Relaxed surfaces of Ti3Cu2O (P4132)

Miller indices refer to the conventional cell with roughly a = 6.7 Å. A slab's termination, or an adsorbate's site, needn't be the most stable one. Unless it was free, the lattice is the bulk crystal's, which may come from another functional.

A (110) slab with CO added as an adsorbate (1 C, 16 Cu, 9 O and 24 Ti atoms), relaxed in RPBE with the first 26 atoms held:
50
Lattice="6.8 0 0 0 9.6169 0 0 0 24.3166" pbc="T T F"
Cu 0.273 4.22 6.275
Cu 4.827 7.801 6.275
Cu 6.351 0.032 6.909
Cu 5.549 2.372 6.909
Ti 4.641 5.293 7.05
Ti 0.459 6.728 7.05
Ti 3.626 0.209 7.727
Ti 1.474 2.195 7.727
Cu 2.16 4.816 7.854
Cu 2.94 7.205 7.854
Cu 3.846 3.07 8.504
O 5.95 6.011 8.506
Cu 1.254 8.951 8.504
Ti 6.489 3.987 8.925
Ti 5.411 8.034 8.925
Ti 5.95 1.202 9.296
O 4.25 0 9.707
O 0.85 2.404 9.707
Ti 4.25 5.6 9.707
Ti 0.85 6.421 9.707
Ti 2.55 1.202 10.117
Ti 1.99 4.002 10.513
Ti 3.11 8.019 10.513
Cu 4.624 3.078 10.908
O 2.55 6.011 10.908
Cu 0.476 8.943 10.908
Cu 6.35 4.814 11.636
Cu 5.617 7.209 11.63
Ti 4.837 0.401 11.689
Ti 0.284 1.996 11.682
Ti 3.715 5.219 12.514
Ti 1.407 6.876 12.531
Cu 2.158 0.027 12.619
Cu 2.886 2.44 12.595
Cu 3.859 7.882 13.183
O 5.935 1.122 13.362
Cu 1.173 4.128 13.488
Ti 5.387 3.16 13.584
Ti 6.404 8.742 13.914
Ti 6.01 5.983 14.148
Ti 4.166 0.821 14.509
Ti 0.893 1.536 14.453
O 4.409 4.792 14.6
O 0.86 7.226 14.694
Ti 2.611 6.061 14.879
Ti 3.155 3.299 15.075
C 4.414 8.365 15.06
Ti 2.201 8.799 15.175
O 2.508 1.29 15.592
O 3.662 7.512 15.932

A (110) slab with CO added as an adsorbate (1 C, 16 Cu, 9 O and 24 Ti atoms), relaxed in RPBE with the first 26 atoms held:
50
Lattice="6.8 0 0 0 9.6169 0 0 0 24.3166" pbc="T T F"
Cu 0.273 4.22 6.275
Cu 4.827 7.801 6.275
Cu 6.351 0.032 6.909
Cu 5.549 2.372 6.909
Ti 4.641 5.293 7.05
Ti 0.459 6.728 7.05
Ti 3.626 0.209 7.727
Ti 1.474 2.195 7.727
Cu 2.16 4.816 7.854
Cu 2.94 7.205 7.854
Cu 3.846 3.07 8.504
O 5.95 6.011 8.506
Cu 1.254 8.951 8.504
Ti 6.489 3.987 8.925
Ti 5.411 8.034 8.925
Ti 5.95 1.202 9.296
O 4.25 0 9.707
O 0.85 2.404 9.707
Ti 4.25 5.6 9.707
Ti 0.85 6.421 9.707
Ti 2.55 1.202 10.117
Ti 1.99 4.002 10.513
Ti 3.11 8.019 10.513
Cu 4.624 3.078 10.908
O 2.55 6.011 10.908
Cu 0.476 8.943 10.908
Cu 6.32 4.825 11.602
Cu 5.568 7.223 11.643
Ti 4.798 0.405 11.705
Ti 0.305 1.985 11.706
Ti 3.761 5.35 12.516
Ti 1.373 6.819 12.494
Cu 2.896 2.388 12.628
Cu 2.215 9.611 12.576
Cu 1.197 4.076 13.244
O 5.982 1.212 13.288
Cu 3.945 7.954 13.46
Ti 5.267 3.216 13.568
Ti 6.506 8.818 13.633
Ti 6.235 5.826 14.312
Ti 4.395 0.871 14.595
O 4.267 4.78 14.606
O 0.816 7.306 14.583
Ti 0.612 1.71 14.72
Ti 2.449 5.976 14.844
Ti 1.992 8.92 14.996
Ti 2.964 3.247 15.153
C 1.095 4.417 15.265
O 2.669 1.123 15.541
O 1.076 3.244 16.013

A (110) slab with OH added as an adsorbate (16 Cu, 1 H, 9 O and 24 Ti atoms), relaxed in RPBE with the first 26 atoms held:
50
Lattice="6.8 0 0 0 9.6169 0 0 0 24.3166" pbc="T T F"
Cu 0.273 4.22 6.275
Cu 4.827 7.801 6.275
Cu 6.351 0.032 6.909
Cu 5.549 2.372 6.909
Ti 4.641 5.293 7.05
Ti 0.459 6.728 7.05
Ti 3.626 0.209 7.727
Ti 1.474 2.195 7.727
Cu 2.16 4.816 7.854
Cu 2.94 7.205 7.854
Cu 3.846 3.07 8.504
O 5.95 6.011 8.506
Cu 1.254 8.951 8.504
Ti 6.489 3.987 8.925
Ti 5.411 8.034 8.925
Ti 5.95 1.202 9.296
O 4.25 0 9.707
O 0.85 2.404 9.707
Ti 4.25 5.6 9.707
Ti 0.85 6.421 9.707
Ti 2.55 1.202 10.117
Ti 1.99 4.002 10.513
Ti 3.11 8.019 10.513
Cu 4.624 3.078 10.908
O 2.55 6.011 10.908
Cu 0.476 8.943 10.908
Cu 6.337 4.816 11.632
Cu 5.555 7.211 11.623
Ti 4.798 0.408 11.693
Ti 0.29 2.005 11.713
Ti 3.71 5.187 12.498
Ti 1.404 6.806 12.515
Cu 2.874 2.425 12.591
Cu 2.206 9.615 12.607
O 5.914 1.231 13.313
Cu 3.921 7.907 13.445
Cu 1.17 4.138 13.469
Ti 6.539 8.87 13.591
Ti 5.399 3.213 13.66
Ti 5.916 6.05 14.094
Ti 4.216 0.873 14.51
O 0.71 7.255 14.516
Ti 0.792 1.537 14.578
O 4.345 4.81 14.624
Ti 2.612 6.007 14.919
Ti 3.124 3.216 15.02
Ti 1.995 8.709 15.152
O 2.499 1.147 15.562
O 2.379 7.242 16.589
H 3.139 7.368 17.178

A (110) slab with OH added as an adsorbate (16 Cu, 1 H, 9 O and 24 Ti atoms), relaxed in RPBE with the first 25 atoms held:
50
Lattice="6.8 0 0 0 9.6169 0 0 0 24.3166" pbc="T T F"
O 2.55 1.202 6.229
Ti 3.164 3.213 6.754
Ti 1.936 8.808 6.754
Ti 2.55 6.011 7.035
Ti 4.277 0.863 7.241
Ti 0.823 1.541 7.241
O 4.353 4.81 7.218
O 0.747 7.212 7.218
Ti 5.95 6.011 7.731
Ti 5.389 3.191 8.179
Ti 6.511 8.831 8.179
Cu 1.165 4.105 8.366
Cu 3.935 7.916 8.366
O 5.95 1.202 8.484
Cu 2.176 0 9.178
Cu 2.924 2.404 9.178
Ti 3.69 5.205 9.31
Ti 1.41 6.816 9.31
Ti 4.81 0.396 10.102
Ti 0.29 2.008 10.102
Cu 6.324 4.809 10.234
Cu 5.576 7.213 10.234
Cu 4.624 3.078 10.908
O 2.55 6.011 10.908
Cu 0.476 8.943 10.908
Ti 2.004 3.994 11.354
Ti 3.096 8.024 11.358
Ti 2.549 1.201 11.767
Ti 0.784 6.412 12.047
O 4.248 0.02 12.146
O 0.855 2.393 12.148
Ti 4.31 5.605 12.053
Ti 5.954 1.205 12.574
Ti 6.478 3.982 12.898
Ti 5.423 8.036 12.882
Cu 3.88 3.128 13.266
O 5.946 6.01 13.301
Cu 1.221 8.886 13.265
Cu 2.151 4.833 13.941
Cu 2.949 7.193 13.958
Ti 3.57 0.218 14.152
Ti 1.552 2.177 14.159
Ti 4.632 5.303 14.737
Ti 0.467 6.711 14.729
Cu 6.312 0.003 14.877
Cu 5.582 2.388 14.889
Cu 0.257 4.245 15.53
Cu 4.846 7.764 15.537
O 2.546 1.181 15.618
H 2.053 0.646 16.264

A (310) slab (48 Cu, 24 O and 72 Ti atoms, net moment 2.3 μB), relaxed in r2SCAN:
144
Lattice="6.6971 0 0 0 21.2031 0 0 0 27.4376" pbc="T T F"
O 5.9 14.675 7.531
Cu 5.451 10.802 7.698
O 0.99 5.806 7.954
Ti 1.805 7.625 8.035
Ti 0.51 21.077 7.979
Ti 6.017 4.775 8.13
Ti 0.649 15.752 8.203
Cu 1.068 2.466 8.347
Cu 0.467 18.446 8.342
Ti 1.426 10.923 8.372
Ti 4.681 19.94 8.419
Cu 2.884 0.809 8.543
Ti 4.267 15.079 8.451
Ti 3.042 17.583 8.459
Cu 6.164 8.709 8.637
Ti 2.615 4.896 8.717
Cu 4.492 6.917 8.677
Cu 3.753 12.223 8.712
Ti 6.312 13.167 8.685
Ti 5.276 2.002 8.931
O 4.291 3.737 8.897
Ti 3.58 9.358 9.194
O 2.465 15.822 9.335
Cu 2.165 19.854 9.446
O 5.859 0.048 9.489
Cu 5.443 17.262 9.527
Ti 1.966 13.941 9.912
Ti 0.405 6.3 9.97
O 0.857 12.163 9.972
Ti 5.915 10.863 10.184
Cu 0.483 3.662 10.342
Cu 1.21 8.92 10.325
Ti 0.792 0.938 10.434
Ti 3.103 2.74 10.436
Ti 4.733 4.987 10.539
Cu 2.878 7.094 10.505
Ti 1.356 17.262 10.507
Cu 6.222 15.158 10.587
Ti 4.216 0.198 10.734
Cu 4.538 13.35 10.72
Ti 6.373 19.599 10.682
Cu 3.828 18.641 10.769
Ti 2.491 11.309 10.902
Ti 5.322 8.317 11.127
O 4.164 10.08 11.07
Ti 3.645 15.862 11.156
O 2.527 1.092 11.62
Cu 2.176 4.996 11.557
O 5.862 6.359 11.638
Cu 5.508 2.451 11.69
Ti 0.267 12.782 11.891
O 0.838 18.559 12.094
Ti 1.975 20.326 12.126
Ti 5.843 17.323 12.258
Cu 0.471 10.002 12.435
Cu 1.206 15.3 12.384
Ti 0.82 7.279 12.536
Ti 3.034 9.016 12.482
Cu 2.862 13.475 12.526
Cu 6.221 0.314 12.748
Ti 1.384 2.504 12.675
Ti 4.722 11.309 12.656
Cu 3.842 3.796 12.933
Ti 6.392 4.756 12.872
Ti 4.202 6.533 12.893
Cu 4.55 19.698 12.882
Ti 2.522 17.691 12.998
O 4.168 16.423 13.134
Ti 5.326 14.69 13.159
Ti 3.65 1.046 13.384
Cu 2.147 11.362 13.618
O 5.868 12.728 13.681
O 2.52 7.424 13.756
Cu 5.496 8.79 13.819
Ti 0.302 19.106 14.054
O 0.819 3.729 14.304
Ti 1.978 5.462 14.278
Ti 5.871 2.461 14.44
Ti 0.853 13.62 14.544
Cu 0.494 16.356 14.505
Cu 1.202 0.454 14.555
Ti 3.044 15.396 14.566
Cu 2.872 19.838 14.69
Ti 1.374 8.843 14.782
Ti 4.733 17.648 14.763
Cu 6.21 6.677 14.912
Ti 4.169 12.873 14.902
Cu 3.82 10.15 15.002
Ti 6.382 11.136 14.956
Cu 4.555 4.852 15.054
Ti 2.495 2.829 15.18
O 4.186 1.593 15.344
Ti 5.323 21.029 15.312
Ti 3.616 7.37 15.547
Cu 2.159 17.701 15.748
O 2.513 13.793 15.799
O 5.875 19.06 15.818
Cu 5.524 15.156 15.881
Ti 0.297 4.29 16.281
Ti 1.973 11.835 16.31
O 0.815 10.072 16.367
Ti 5.839 8.843 16.536
Cu 0.479 1.511 16.669
Cu 1.189 6.802 16.718
Ti 0.868 19.954 16.703
Ti 3.025 0.553 16.756
Ti 4.705 2.89 16.93
Cu 2.874 4.994 16.851
Cu 6.227 13.058 16.933
Ti 1.384 15.165 16.898
Ti 6.452 17.412 17.002
Ti 4.14 19.214 17.004
Cu 4.558 11.232 17.113
Cu 3.831 16.49 17.096
Ti 2.566 9.289 17.254
Ti 5.315 6.211 17.526
O 4.206 7.989 17.466
Ti 3.753 13.852 17.468
Cu 2.094 2.89 17.911
O 2.51 20.104 17.948
Cu 5.513 0.298 17.992
O 5.813 4.33 18.103
Ti 0.231 10.794 18.244
O 0.942 16.415 18.541
Ti 1.927 18.15 18.507
Cu 0.405 7.929 18.726
Ti 5.963 15.256 18.721
Ti 2.964 6.985 18.753
Cu 2.815 11.444 18.801
Cu 1.144 13.235 18.76
Cu 6.232 19.343 18.894
Ti 1.333 0.212 19.019
Ti 6.391 2.569 18.979
Ti 0.919 5.073 18.987
Cu 3.815 1.707 19.096
Ti 4.774 9.229 19.066
Cu 4.417 17.686 19.09
Ti 3.998 4.4 19.235
Ti 2.668 15.377 19.308
Ti 5.154 12.527 19.402
O 4.338 14.346 19.483
Ti 3.859 20.278 19.459
Cu 2.103 9.35 19.74
O 2.551 5.477 19.907

A (111) slab (48 Cu, 24 O and 72 Ti atoms), relaxed in r2SCAN with the first 48 atoms held:
144
Lattice="9.4827 0 0 -0.005 16.4158 0 0 0 25.7052" pbc="T T F"
Ti 8.302 0.224 11.225
Ti 5.548 0.895 11.222
Ti 7.489 2.939 11.23
Ti 3.558 8.432 11.225
Ti 0.804 9.103 11.222
Ti 2.745 11.147 11.23
Cu 0.675 2.326 11.777
Cu 4.742 3.492 11.78
Cu 1.702 6.43 11.777
Cu 5.414 10.533 11.777
Cu -0.002 11.7 11.78
Cu 6.44 14.638 11.777
Cu 2.377 4.082 12.199
Cu 7.116 12.29 12.199
O 7.118 1.344 12.539
Ti 3.136 1.353 12.53
Ti 9.113 4.782 12.53
Ti 4.371 6.117 12.537
O 2.374 9.552 12.539
Ti 7.874 9.561 12.53
Ti 4.369 12.99 12.53
Ti 9.11 14.325 12.537
Cu 7.117 6.82 12.876
Cu 2.374 15.028 12.876
Cu 0.678 0.368 13.294
Cu 6.442 4.469 13.299
Cu 0 7.41 13.294
Cu 5.417 8.576 13.294
Cu 1.699 12.677 13.299
Cu 4.738 15.618 13.294
Ti 8.302 2.469 13.849
Ti 2.747 7.955 13.844
Ti 3.558 10.677 13.849
Ti 7.486 16.163 13.844
Ti 5.545 1.8 13.85
Ti 0.802 10.008 13.85
O 3.56 2.023 14.474
Ti 1.573 2.688 14.483
O 0.003 4.08 14.47
Ti 3.985 4.075 14.482
Ti 1.575 5.468 14.465
O 3.561 6.13 14.469
O 8.299 10.231 14.474
Ti 6.312 10.896 14.483
O 4.742 12.288 14.47
Ti 8.724 12.282 14.482
Ti 6.314 13.676 14.465
O 8.299 14.338 14.469
Ti 3.72 3.202 7.568
Ti 0.91 3.367 7.555
Ti 2.449 5.706 7.554
Ti 8.459 11.41 7.568
Ti 5.649 11.575 7.555
Ti 7.188 13.914 7.554
Cu 1.843 1.007 8.06
Cu 5.287 5.196 8.052
Cu 9.432 6.075 8.058
Cu 6.582 9.215 8.06
Cu 0.543 13.404 8.052
Cu 4.688 14.283 8.058
Cu 7.107 6.825 8.397
Cu 2.363 15.033 8.397
Ti 4.316 0.472 8.614
Ti 7.763 4.188 8.622
Ti 4.476 7.596 8.621
Ti 9.055 8.68 8.614
Ti 3.02 12.396 8.622
Ti 9.215 15.804 8.621
O 2.362 4.09 8.807
O 7.101 12.298 8.807
Cu 7.103 1.355 9.064
Cu 2.36 9.563 9.064
Cu 9.447 1.937 9.426
Cu 5.432 3.096 9.427
Cu 1.69 7.243 9.422
Cu 4.703 10.145 9.426
Cu 0.689 11.304 9.427
Cu 6.429 15.451 9.422
Ti 2.822 2.486 10.013
Ti 0.755 4.494 10.021
Ti 3.532 5.274 10.017
Ti 7.561 10.694 10.013
Ti 5.494 12.702 10.021
Ti 8.271 13.482 10.017
O 3.557 0.663 10.585
O 8.29 4.777 10.591
Ti 6.333 5.436 10.625
O 4.749 6.828 10.583
Ti 6.299 8.186 10.631
O 8.296 8.871 10.585
O 3.546 12.985 10.591
Ti 1.589 13.644 10.625
O 0.005 15.036 10.583
Ti 1.555 16.394 10.631
Ti 8.705 6.849 10.659
Ti 3.961 15.057 10.659
Ti 2.798 0.18 15.08
Ti 8.272 5.658 15.082
Ti 5.537 6.391 15.084
Ti 7.537 8.388 15.08
Ti 3.528 13.866 15.082
Ti 0.793 14.599 15.084
Cu 9.456 0.741 15.602
Cu 6.459 3.66 15.602
Cu 0.689 7.819 15.601
Cu 4.712 8.949 15.602
Cu 1.716 11.868 15.602
Cu 5.428 16.027 15.601
Cu 7.116 1.336 15.977
Cu 2.372 9.544 15.977
O 7.113 6.812 16.39
O 2.369 15.019 16.39
Ti 4.127 2.078 16.53
Ti 9.225 3.538 16.522
Ti 3.216 6.606 16.526
Ti 8.866 10.286 16.53
Ti 4.481 11.746 16.522
Ti 7.954 14.814 16.526
Cu 2.366 4.076 16.707
Cu 7.105 12.284 16.707
Cu 1.637 1.647 17.094
Cu 4.844 4.658 17.091
Cu 0.638 5.921 17.088
Cu 6.376 9.854 17.094
Cu 0.1 12.866 17.091
Cu 5.377 14.129 17.088
Ti 7.479 5.207 17.676
Ti 5.541 7.307 17.685
Ti 8.335 7.901 17.681
Ti 2.735 13.415 17.676
Ti 0.798 15.515 17.685
Ti 3.591 16.109 17.681
Ti 8.673 1.405 18.108
Ti 6.266 2.653 18.102
Ti 1.647 8.157 18.125
Ti 3.929 9.613 18.108
Ti 1.522 10.861 18.102
Ti 6.386 16.365 18.125
O 4.851 1.211 18.26
O 8.117 3.355 18.278
O 3.604 7.656 18.269
O 0.107 9.419 18.26
O 3.373 11.563 18.278
O 8.342 15.863 18.269

A (211) slab (32 Cu, 16 O and 48 Ti atoms, net moment 0.7 μB), relaxed in r2SCAN:
96
Lattice="9.4827 0 0 -0.005 11.6158 0 0 0 25.6002" pbc="T T F"
Ti 5.412 1.216 7.5
Ti 4.288 5.734 7.605
Cu 6.258 4.048 7.798
O 3.486 1.441 7.939
Ti 8.165 2.211 7.854
Ti 2.736 10.983 8.149
Cu 7.077 6.408 8.161
Ti 1.654 1.996 8.404
Cu 5.363 10.384 8.519
O 0.121 3.369 8.604
Cu 9.421 6.935 8.715
Ti 7.821 9.474 8.731
Cu 0.014 11.561 8.729
Ti 3.939 3.342 8.866
O 2.454 9.164 8.879
Ti 1.523 4.672 9.133
Cu 5.498 8.004 9.09
Cu 7.129 0.281 9.311
Ti 2.98 7.333 9.348
O 3.495 5.305 9.431
Cu 6.403 2.591 9.719
Ti 8.322 4.662 9.719
Ti 4.298 0.781 9.858
Ti 0.77 9.118 9.939
Ti 5.518 5.34 9.998
Ti 9.106 2.092 10.316
Cu 1.699 0.269 10.493
Ti 3.476 9.866 10.529
Ti 7.537 7.261 10.653
O 8.319 9.207 10.73
Cu 2.373 2.612 10.902
Cu 0.735 6.491 10.975
Ti 6.337 9.775 11.015
O 7.134 5.314 11.351
Ti 3.134 5.35 11.448
Cu 4.76 7.601 11.424
Ti 8.741 11.117 11.445
Cu 4.746 3.05 11.482
O 4.776 11.133 11.479
Cu 0.693 4.161 11.782
Ti 6.325 0.825 11.859
Cu 2.39 7.983 12.025
O 8.322 1.445 12.13
Ti 7.503 3.398 12.107
Cu 1.71 10.355 12.436
Ti 9.178 8.543 12.49
Ti 3.599 0.815 12.629
Ti 0.834 1.419 12.823
Ti 5.573 5.328 12.777
Ti 8.339 5.933 12.969
Ti 4.436 9.821 13.109
Cu 6.452 8.009 13.163
Ti 2.761 3.349 13.491
O 3.578 5.302 13.469
Cu 7.13 10.381 13.575
Ti 1.581 5.922 13.742
Cu 5.434 2.588 13.817
Cu 0.004 3.698 14.117
O 0.037 7.23 14.119
O 2.395 1.434 14.248
Ti 7.877 1.399 14.152
Ti 4.003 7.246 14.153
Cu 0.017 10.763 14.175
Cu 5.479 0.258 14.624
Ti 1.598 8.588 14.584
Cu 7.114 4.136 14.697
O 3.578 9.156 14.869
Ti 2.793 11.103 14.945
Cu 6.438 6.478 15.106
Ti 8.218 8.497 15.07
Ti 4.362 4.656 15.283
Ti 0.777 1.407 15.602
Ti 9.038 5.967 15.741
Ti 5.513 9.245 15.661
Ti 3.582 2.085 15.88
Cu 1.661 4.156 15.881
O 8.238 1.443 16.169
Cu 2.385 6.467 16.288
Ti 7.72 11.03 16.25
Ti 6.265 2.076 16.466
Cu 0.756 10.36 16.509
Ti 8.68 3.406 16.734
O 7.197 9.199 16.72
Cu 4.758 6.803 16.87
Ti 3.082 8.89 16.868
Cu 4.678 11.429 16.884
O 4.862 3.379 16.994
Cu 0.624 7.98 17.079
Ti 6.395 4.752 17.194
Cu 2.339 0.34 17.439
Ti 7.481 7.38 17.45
Ti 3.423 4.536 17.746
O 8.227 5.307 17.661
Cu 1.517 2.699 17.802
Ti 9.031 1.013 17.994
Ti 0.67 5.533 18.099

A (310) slab (48 Cu, 24 O and 72 Ti atoms), relaxed in r2SCAN:
144
Lattice="6.6971 0 0 0 21.2031 0 0 0 27.5763" pbc="T T F"
Cu 2.181 13.421 7.552
O 5.874 14.69 7.646
O 0.985 5.806 8.029
Ti 0.508 21.069 8.045
Ti 1.789 7.632 8.117
Ti 6.002 4.785 8.203
Ti 0.729 15.702 8.221
Cu 1.067 2.464 8.418
Ti 1.412 10.893 8.445
Cu 0.469 18.44 8.402
Ti 4.2 15.088 8.467
Ti 3.049 17.582 8.524
Ti 4.67 19.963 8.48
Cu 2.882 0.81 8.616
Cu 6.15 8.78 8.726
Ti 2.613 4.902 8.792
Cu 4.498 6.931 8.753
Cu 3.833 12.093 8.781
Ti 6.318 13.162 8.769
Ti 5.275 2.009 9.002
O 4.28 3.74 8.966
Ti 3.58 9.38 9.247
O 2.484 15.869 9.475
Cu 2.163 19.854 9.51
O 5.859 0.045 9.553
Cu 5.451 17.265 9.603
Ti 0.4 6.305 10.044
Ti 1.965 13.928 9.967
O 0.846 12.13 10.053
Ti 5.884 10.866 10.262
Cu 0.48 3.666 10.412
Cu 1.208 8.92 10.405
Ti 0.784 0.942 10.506
Ti 3.098 2.741 10.504
Ti 4.732 4.988 10.615
Cu 2.875 7.094 10.579
Ti 1.345 17.262 10.568
Cu 6.217 15.151 10.656
Ti 6.366 19.597 10.749
Ti 4.227 0.208 10.813
Cu 4.535 13.337 10.772
Cu 3.828 18.648 10.838
Ti 2.506 11.312 10.975
Ti 5.31 8.31 11.173
O 4.157 10.062 11.154
Ti 3.653 15.86 11.231
Cu 2.174 4.997 11.629
O 2.525 1.09 11.687
O 5.86 6.362 11.712
Cu 5.507 2.453 11.763
Ti 0.268 12.777 11.954
O 0.839 18.561 12.157
Ti 1.977 20.323 12.185
Ti 5.849 17.325 12.332
Ti 3.025 9.008 12.55
Cu 0.466 9.997 12.511
Cu 1.205 15.301 12.455
Ti 0.812 7.279 12.622
Cu 2.865 13.479 12.59
Ti 1.382 2.503 12.746
Ti 4.733 11.294 12.731
Cu 6.221 0.314 12.819
Ti 6.394 4.757 12.942
Cu 3.841 3.795 13.002
Ti 4.204 6.532 12.969
Cu 4.551 19.699 12.953
Ti 2.519 17.689 13.064
Ti 5.33 14.698 13.231
O 4.167 16.427 13.201
Ti 3.647 1.041 13.455
Cu 2.139 11.365 13.687
O 5.865 12.73 13.739
O 2.516 7.422 13.838
Cu 5.488 8.787 13.889
Ti 0.299 19.111 14.121
Ti 1.982 5.454 14.345
O 0.818 3.725 14.375
Ti 5.868 2.463 14.512
Cu 1.202 0.453 14.623
Ti 0.855 13.62 14.607
Ti 3.045 15.395 14.634
Cu 0.492 16.357 14.574
Ti 1.385 8.858 14.845
Ti 4.73 17.649 14.831
Cu 2.872 19.838 14.757
Cu 6.214 6.673 14.987
Ti 6.373 11.144 15.027
Ti 4.161 12.873 14.954
Cu 4.553 4.851 15.121
Cu 3.815 10.155 15.066
Ti 2.5 2.827 15.245
O 4.187 1.591 15.419
Ti 5.325 21.032 15.391
Ti 3.616 7.375 15.623
Cu 2.158 17.699 15.813
O 2.511 13.79 15.865
Cu 5.522 15.155 15.948
O 5.874 19.062 15.889
Ti 0.304 4.292 16.345
O 0.808 10.09 16.423
Ti 1.961 11.842 16.403
Ti 5.854 8.84 16.601
Cu 0.48 1.504 16.738
Ti 3.017 0.556 16.828
Cu 1.187 6.815 16.804
Ti 0.879 19.944 16.763
Cu 2.869 5.001 16.92
Ti 4.693 2.89 17.008
Cu 6.223 13.058 16.998
Ti 1.384 15.164 16.962
Ti 6.446 17.412 17.073
Ti 4.132 19.21 17.07
Cu 4.556 11.232 17.171
Cu 3.829 16.486 17.164
Ti 2.535 9.286 17.315
O 4.195 8.022 17.523
Ti 3.749 13.847 17.532
Ti 5.314 6.224 17.609
Cu 2.103 2.887 17.973
O 2.511 20.107 18.023
Cu 5.512 0.298 18.066
O 5.832 4.283 18.101
Ti 0.231 10.772 18.329
O 0.932 16.412 18.61
Ti 1.927 18.143 18.575
Ti 2.969 6.99 18.807
Cu 0.484 8.059 18.795
Cu 1.149 13.221 18.823
Ti 5.961 15.25 18.785
Cu 2.802 11.372 18.85
Cu 6.23 19.342 18.961
Ti 1.322 0.189 19.097
Ti 6.397 2.57 19.052
Ti 0.851 5.064 19.109
Ti 4.76 9.259 19.131
Cu 3.818 1.712 19.175
Cu 4.415 17.688 19.159
Ti 4.077 4.45 19.355
Ti 2.653 15.367 19.374
Ti 5.137 12.52 19.459
O 4.334 14.346 19.547
Ti 3.856 20.286 19.531
O 2.526 5.462 19.931
Cu 5.529 6.731 20.025

A (111) slab (48 Cu, 24 O and 72 Ti atoms, net moment 3.2 μB), relaxed in r2SCAN with the first 54 atoms held:
144
Lattice="9.4827 0 0 -0.005 16.4158 0 0 0 26.3243" pbc="T T F"
Ti 3.558 2.968 11.225
Ti 0.804 3.639 11.222
Ti 2.745 5.683 11.23
Ti 8.297 11.176 11.225
Ti 5.543 11.847 11.222
Ti 7.484 13.89 11.23
Cu 1.702 0.966 11.777
Cu 5.414 5.069 11.777
Cu -0.002 6.236 11.78
Cu 6.44 9.174 11.777
Cu 0.67 13.277 11.777
Cu 4.737 14.444 11.78
Cu 7.116 6.826 12.199
Cu 2.372 15.034 12.199
Ti 4.371 0.653 12.537
O 2.374 4.088 12.539
Ti 7.874 4.097 12.53
Ti 4.369 7.526 12.53
Ti 9.11 8.861 12.537
Ti 3.131 12.305 12.53
O 7.113 12.296 12.539
Ti 9.108 15.733 12.53
Cu 7.117 1.355 12.876
Cu 2.374 9.563 12.876
Cu 0 1.946 13.294
Cu 5.417 3.112 13.294
Cu 1.699 7.212 13.299
Cu 4.738 10.154 13.294
Cu 0.673 11.319 13.294
Cu 6.437 15.42 13.299
Ti 2.747 2.491 13.844
Ti 3.558 5.213 13.849
Ti 7.486 10.698 13.844
Ti 8.297 13.421 13.849
Ti 0.802 4.543 13.85
Ti 5.54 12.751 13.85
Ti 1.575 0.004 14.465
O 3.561 0.666 14.469
O 8.299 4.767 14.474
Ti 6.312 5.432 14.483
O 4.742 6.823 14.47
Ti 8.724 6.818 14.482
Ti 6.314 8.212 14.465
O 8.299 8.874 14.469
O 3.555 12.975 14.474
Ti 1.568 13.64 14.483
O -0.002 15.031 14.47
Ti 3.98 15.026 14.482
Ti 8.302 0.224 15.097
Ti 5.548 0.895 15.094
Ti 7.489 2.939 15.102
Ti 3.558 8.432 15.097
Ti 0.804 9.103 15.094
Ti 2.745 11.147 15.102
Ti 8.446 5.955 7.528
Ti 5.643 6.107 7.556
Ti 7.185 8.428 7.559
Cu 6.621 3.765 8.041
Cu 0.548 7.928 8.018
Cu 4.683 8.788 8.032
Cu 0.009 0.709 8.197
Cu 1.757 11.918 8.182
Cu 5.342 16.088 8.194
Cu 7.127 1.373 8.376
Cu 2.365 9.546 8.373
Ti 2.996 6.939 8.627
Ti 9.162 10.256 8.638
Ti 4.52 2.202 8.672
Ti 9.092 3.351 8.665
Ti 4.36 11.377 8.67
Ti 7.794 15.066 8.67
O 7.104 6.825 8.808
Cu 2.387 4.178 9.053
Cu 7.094 12.222 9.054
O 2.37 15.046 9.116
Cu 4.735 4.688 9.438
Cu 0.678 5.859 9.422
Cu 6.428 9.933 9.44
Cu 1.715 1.885 9.459
Cu 9.384 12.836 9.453
Cu 5.511 13.998 9.46
Ti 3.366 0.007 9.99
Ti 7.543 5.243 10.03
Ti 5.495 7.259 10.014
Ti 8.283 7.996 10.022
Ti 3.073 13.49 9.967
Ti 0.689 15.211 10.009
O 4.768 1.366 10.596
Ti 8.743 1.375 10.603
Ti 6.312 2.714 10.638
O 8.295 3.407 10.602
O 3.55 7.515 10.588
O 0.015 9.566 10.598
Ti 1.547 10.969 10.607
O 3.549 11.605 10.601
O 8.274 15.737 10.611
Ti 6.313 16.351 10.611
Ti 1.597 8.191 10.654
Ti 3.95 9.592 10.654
Cu 0.651 2.301 15.623
Cu 4.7 3.491 15.612
Cu 1.723 6.391 15.608
Cu 5.434 10.567 15.616
Cu 0.005 11.702 15.628
Cu 6.438 14.658 15.632
Cu 2.333 4.046 15.985
Cu 7.125 12.317 16.012
Ti 3.184 1.317 16.436
O 7.115 1.344 16.391
O 2.372 9.562 16.399
Ti 4.353 12.96 16.43
Ti 9.091 14.387 16.433
Ti 8.896 4.811 16.531
Ti 4.503 6.272 16.532
Ti 7.946 9.381 16.532
Cu 7.119 6.824 16.711
Cu 2.378 15.027 16.728
Cu 6.376 4.398 17.101
Cu 0.095 7.398 17.089
Cu 5.377 8.661 17.107
Cu 0.689 0.428 17.258
Cu 1.641 12.657 17.251
Cu 4.805 15.566 17.254
Ti 5.544 1.814 17.697
Ti 8.307 2.445 17.702
Ti 2.723 7.951 17.687
Ti 0.811 10.007 17.708
Ti 3.565 10.671 17.712
Ti 7.477 16.188 17.709
Ti 1.596 2.696 18.149
Ti 3.881 4.071 18.071
Ti 6.332 10.929 18.12
Ti 8.705 12.309 18.143
Ti 1.505 5.419 18.154
O 3.383 6.047 18.232
Ti 6.358 13.649 18.156
O 0.084 3.976 18.296
O 8.327 10.394 18.287
O 3.619 2.093 18.487
O 4.796 12.225 18.488
O 8.228 14.367 18.484
Ti 3.141 0.134 18.814
Ti 3.362 13.65 18.793
Ti 0.686 14.886 18.812
